Relaxed surfaces of GaMn2InNi4 (P4/mmm)

Miller indices refer to the conventional cell with roughly a = 4.0 Å, c = 6.5 Å. A slab's termination, or an adsorbate's site, needn't be the most stable one. Unless it was free, the lattice is the bulk crystal's, which may come from another functional.

A (112) slab (5 Ga, 5 In, 10 Mn and 20 Ni atoms, net moment 47.9 μB), relaxed in r2SCAN:
40
Lattice="5.6184 0 0 0 8.5868 0 0 0 22.9945" pbc="T T F"
In 2.809 2.683 6.964
Ga 2.809 6.894 7.178
Mn 0 6.971 7.157
Mn 0 2.691 7.275
Ni 1.541 0.411 7.362
Ni 4.078 0.411 7.362
Ni 1.424 4.866 7.415
Ni 4.195 4.866 7.415
Ni 1.399 7.025 9.273
Ni 4.219 7.025 9.273
In 0 0.687 9.393
Mn 2.809 0.719 9.445
Ni 1.44 2.897 9.422
Ni 4.178 2.897 9.422
Ga 0 4.961 9.361
Mn 2.809 4.978 9.383
Ni 1.395 5.129 11.395
Ni 4.223 5.129 11.395
Mn 0 3.073 11.497
Ga 2.809 3.073 11.497
Mn 0 7.366 11.497
In 2.809 7.366 11.497
Ni 1.395 1.016 11.599
Ni 4.223 1.016 11.599
Mn 2.809 5.426 13.55
Ga 0 1.184 13.633
Mn 2.809 1.167 13.612
Ni 1.44 3.248 13.573
Ni 4.178 3.248 13.573
In 0 5.458 13.601
Ni 1.399 7.707 13.722
Ni 4.219 7.707 13.722
Ni 1.424 1.279 15.579
Ni 4.195 1.279 15.579
Ni 1.541 5.734 15.632
Ni 4.078 5.734 15.632
Mn 0 3.454 15.72
Mn 0 7.761 15.838
Ga 2.809 7.838 15.817
In 2.809 3.462 16.03

A (100) slab (3 Ga, 3 In, 6 Mn and 12 Ni atoms, net moment 28 μB), relaxed in r2SCAN with the first 8 atoms held:
24
Lattice="3.9728 0 0 0 6.4936 0 0 0 24.272" pbc="T T F"
Mn 1.986 0 11.143
Ni 0 1.503 11.143
In 1.986 3.247 11.143
Ni 0 4.99 11.143
Ga 0 0 13.129
Ni 1.986 1.503 13.129
Mn 0 3.247 13.129
Ni 1.986 4.99 13.129
In 1.986 3.247 6.905
Mn 1.986 0 7.114
Ni 0 1.603 7.386
Ni 0 4.891 7.386
Ni 1.986 1.53 9.144
Ni 1.986 4.964 9.144
Ga 0 0 9.172
Mn 0 3.247 9.17
Mn 1.986 0 15.072
Ni 0 1.51 15.11
Ni 0 4.984 15.11
In 1.986 3.247 15.166
Ni 1.986 1.382 16.995
Ni 1.986 5.111 16.995
Ga 0 0 17.192
Mn 0 3.247 17.194

A (113) slab (7 Ga, 7 In, 14 Mn and 28 Ni atoms, net moment 67.1 μB), relaxed in r2SCAN with the first 20 atoms held:
56
Lattice="5.6184 0 0 2.8092 10.6391 0 0 0 25.8185" pbc="T T F"
Ga 2.809 10.152 10.933
Mn 5.618 10.152 10.933
Ni 1.405 1.543 11.266
Ni 4.214 1.543 11.266
Mn 2.809 3.72 11.79
In 5.618 3.72 11.79
Ni 4.214 5.896 12.314
Ni 7.023 5.896 12.314
Mn 2.809 7.927 12.647
Ga 5.618 7.927 12.647
Ni 4.214 9.957 12.981
Ni 7.023 9.957 12.981
In 2.809 1.494 13.505
Mn 5.618 1.494 13.505
Ni 1.405 3.671 14.028
Ni 4.214 3.671 14.028
Ga 2.809 5.701 14.362
Mn 5.618 5.701 14.362
Ni 4.214 7.732 14.696
Ni 7.023 7.732 14.696
Ni 1.372 2.106 7.385
Ni 4.245 2.106 7.385
Ga 5.618 4.113 7.465
Mn 2.809 4.16 7.489
Ni 4.334 6.107 8.041
Ni 6.902 6.107 8.041
In 5.618 8.385 8.083
Mn 2.809 8.315 8.375
Ni 4.194 10.41 8.915
Ni 7.042 10.41 8.915
Ga 2.809 1.76 9.257
Mn 5.618 1.789 9.277
Ni 1.411 3.815 9.562
Ni 4.207 3.816 9.562
In 2.809 5.986 10.099
Mn 5.618 6.003 10.134
Ni 4.244 8.135 10.553
Ni 6.992 8.136 10.553
Mn 5.618 9.849 15.144
In 2.809 9.891 15.182
Ni 1.402 1.41 15.748
Ni 4.217 1.41 15.748
Mn 2.809 3.431 16.025
Ga 5.618 3.436 16.031
Ni 4.193 5.494 16.423
Ni 7.044 5.495 16.423
Mn 2.809 7.619 16.937
In 5.618 7.571 17.137
Ni 4.319 9.765 17.242
Ni 6.919 9.765 17.242
Ga 2.809 1.07 17.84
Mn 5.619 0.996 17.859
Ni 1.411 3.041 17.967
Ni 4.208 3.041 17.967
Mn 5.619 4.991 18.471
In 2.81 5.101 18.696

A (001) slab (2 Ga, 2 In, 4 Mn and 8 Ni atoms, net moment 19.2 μB), relaxed in r2SCAN with the first 8 atoms held:
16
Lattice="3.9728 0 0 0 3.9728 0 0 0 25.5838" pbc="T T F"
Ni 1.986 0 10.177
Ni 0 1.986 10.177
Mn 0 0 11.92
In 1.986 1.986 11.92
Ni 1.986 0 13.664
Ni 0 1.986 13.664
Ga 0 0 15.167
Mn 1.986 1.986 15.167
Ni 1.986 0 7.246
Ni 0 1.986 7.246
Ga 0 0 8.644
Mn 1.986 1.986 8.649
Ni 1.986 0 16.69
Ni 0 1.986 16.69
Mn 0 0 18.287
In 1.986 1.986 18.533
